Relaxed structures: Ti3MoAl2

A uniaxial stress strained Ti3MoAl2 along [0001]. Positive strain is tensile. Indices refer to the conventional cell of the ordered crystal (P-3m1). On the cubic axes of the simpler crystal in which Al and Mo aren't told apart, [0001] is of the type <111>. The atoms and the rest of the lattice relaxed, so that the only stress is the imposed one.

Ti3MoAl2 (P-3m1), relaxed in PBEsol (Quantum ESPRESSO):
{"group": "P-3m1", "cell": {"a": 4.446, "c": 5.474}, "sites": [["Al", "2d", "1/3", "2/3", 0.8067], ["Mo", "1b", 0, 0, 0.5], ["Ti", "1a", 0, 0, 0], ["Ti", "2d", "1/3", "2/3", 0.3241]]}

Ti3MoAl2 (P-3m1), -1.5% uniaxial strain along [0001], relaxed in r2SCAN (VASP):
{"group": "P-3m1", "cell": {"a": 4.491, "c": 5.429}, "sites": [["Al", "2d", "1/3", "2/3", 0.8043], ["Mo", "1b", 0, 0, 0.5], ["Ti", "1a", 0, 0, 0], ["Ti", "2d", "1/3", "2/3", 0.3202]]}

Ti3MoAl2 (P-3m1), -1.5% uniaxial strain along [0001], relaxed in PBEsol (Quantum ESPRESSO):
{"group": "P-3m1", "cell": {"a": 4.46, "c": 5.393}, "sites": [["Al", "2d", "1/3", "2/3", 0.8049], ["Mo", "1b", 0, 0, 0.5], ["Ti", "1a", 0, 0, 0], ["Ti", "2d", "1/3", "2/3", 0.3207]]}

Ti3MoAl2 (P-3m1), -0.75% uniaxial strain along [0001], relaxed in r2SCAN (VASP):
{"group": "P-3m1", "cell": {"a": 4.485, "c": 5.47}, "sites": [["Al", "2d", "1/3", "2/3", 0.8051], ["Mo", "1b", 0, 0, 0.5], ["Ti", "1a", 0, 0, 0], ["Ti", "2d", "1/3", "2/3", 0.3219]]}

Ti3MoAl2 (P-3m1), -0.75% uniaxial strain along [0001], relaxed in PBEsol (Quantum ESPRESSO):
{"group": "P-3m1", "cell": {"a": 4.453, "c": 5.434}, "sites": [["Al", "2d", "1/3", "2/3", 0.8059], ["Mo", "1b", 0, 0, 0.5], ["Ti", "1a", 0, 0, 0], ["Ti", "2d", "1/3", "2/3", 0.3226]]}

Ti3MoAl2 (P-3m1), -0.75% uniaxial strain along [0001], relaxed in MS-B86bl (VASP):
{"group": "P-3m1", "cell": {"a": 4.495, "c": 5.484}, "sites": [["Al", "2d", "1/3", "2/3", 0.8073], ["Mo", "1b", 0, 0, 0.5], ["Ti", "1a", 0, 0, 0], ["Ti", "2d", "1/3", "2/3", 0.3239]]}

Ti3MoAl2 (P-3m1), +0.75% uniaxial strain along [0001], relaxed in r2SCAN (VASP):
{"group": "P-3m1", "cell": {"a": 4.472, "c": 5.553}, "sites": [["Al", "2d", "1/3", "2/3", 0.8062], ["Mo", "1b", 0, 0, 0.5], ["Ti", "1a", 0, 0, 0], ["Ti", "2d", "1/3", "2/3", 0.3245]]}

Ti3MoAl2 (P-3m1), +0.75% uniaxial strain along [0001], relaxed in PBEsol (Quantum ESPRESSO):
{"group": "P-3m1", "cell": {"a": 4.44, "c": 5.516}, "sites": [["Al", "2d", "1/3", "2/3", 0.8072], ["Mo", "1b", 0, 0, 0.5], ["Ti", "1a", 0, 0, 0], ["Ti", "2d", "1/3", "2/3", 0.3256]]}

Ti3MoAl2 (P-3m1), +0.75% uniaxial strain along [0001], relaxed in MS-B86bl (VASP):
{"group": "P-3m1", "cell": {"a": 4.484, "c": 5.567}, "sites": [["Al", "2d", "1/3", "2/3", 0.8076], ["Mo", "1b", 0, 0, 0.5], ["Ti", "1a", 0, 0, 0], ["Ti", "2d", "1/3", "2/3", 0.3258]]}

Ti3MoAl2 (P-3m1), +1.5% uniaxial strain along [0001], relaxed in r2SCAN (VASP):
{"group": "P-3m1", "cell": {"a": 4.466, "c": 5.594}, "sites": [["Al", "2d", "1/3", "2/3", 0.8065], ["Mo", "1b", 0, 0, 0.5], ["Ti", "1a", 0, 0, 0], ["Ti", "2d", "1/3", "2/3", 0.3256]]}

Ti3MoAl2 (P-3m1), +1.5% uniaxial strain along [0001], relaxed in PBEsol (Quantum ESPRESSO):
{"group": "P-3m1", "cell": {"a": 4.433, "c": 5.557}, "sites": [["Al", "2d", "1/3", "2/3", 0.8076], ["Mo", "1b", 0, 0, 0.5], ["Ti", "1a", 0, 0, 0], ["Ti", "2d", "1/3", "2/3", 0.3268]]}

Ti3MoAl2 (P-3m1), +1.5% uniaxial strain along [0001], relaxed in MS-B86bl (VASP):
{"group": "P-3m1", "cell": {"a": 4.478, "c": 5.608}, "sites": [["Al", "2d", "1/3", "2/3", 0.8079], ["Mo", "1b", 0, 0, 0.5], ["Ti", "1a", 0, 0, 0], ["Ti", "2d", "1/3", "2/3", 0.327]]}

Ti3MoAl2 (P-3m1), +1.5% uniaxial strain along [0001], other dimensions held, relaxed in r2SCAN (VASP):
{"group": "P-3m1", "cell": {"a": 4.478, "c": 5.594}, "sites": [["Al", "2d", "1/3", "2/3", 0.8061], ["Mo", "1b", 0, 0, 0.5], ["Ti", "1a", 0, 0, 0], ["Ti", "2d", "1/3", "2/3", 0.3254]]}

Ti3MoAl2 (P-3m1), +1.5% uniaxial strain along [0001], other dimensions held, relaxed in PBEsol (Quantum ESPRESSO):
{"group": "P-3m1", "cell": {"a": 4.446, "c": 5.557}, "sites": [["Al", "2d", "1/3", "2/3", 0.8072], ["Mo", "1b", 0, 0, 0.5], ["Ti", "1a", 0, 0, 0], ["Ti", "2d", "1/3", "2/3", 0.3265]]}

Ti3MoAl2 (P-3m1), +1.5% uniaxial strain along [0001], other dimensions held, relaxed in MS-B86bl (VASP):
{"group": "P-3m1", "cell": {"a": 4.491, "c": 5.608}, "sites": [["Al", "2d", "1/3", "2/3", 0.8076], ["Mo", "1b", 0, 0, 0.5], ["Ti", "1a", 0, 0, 0], ["Ti", "2d", "1/3", "2/3", 0.3268]]}
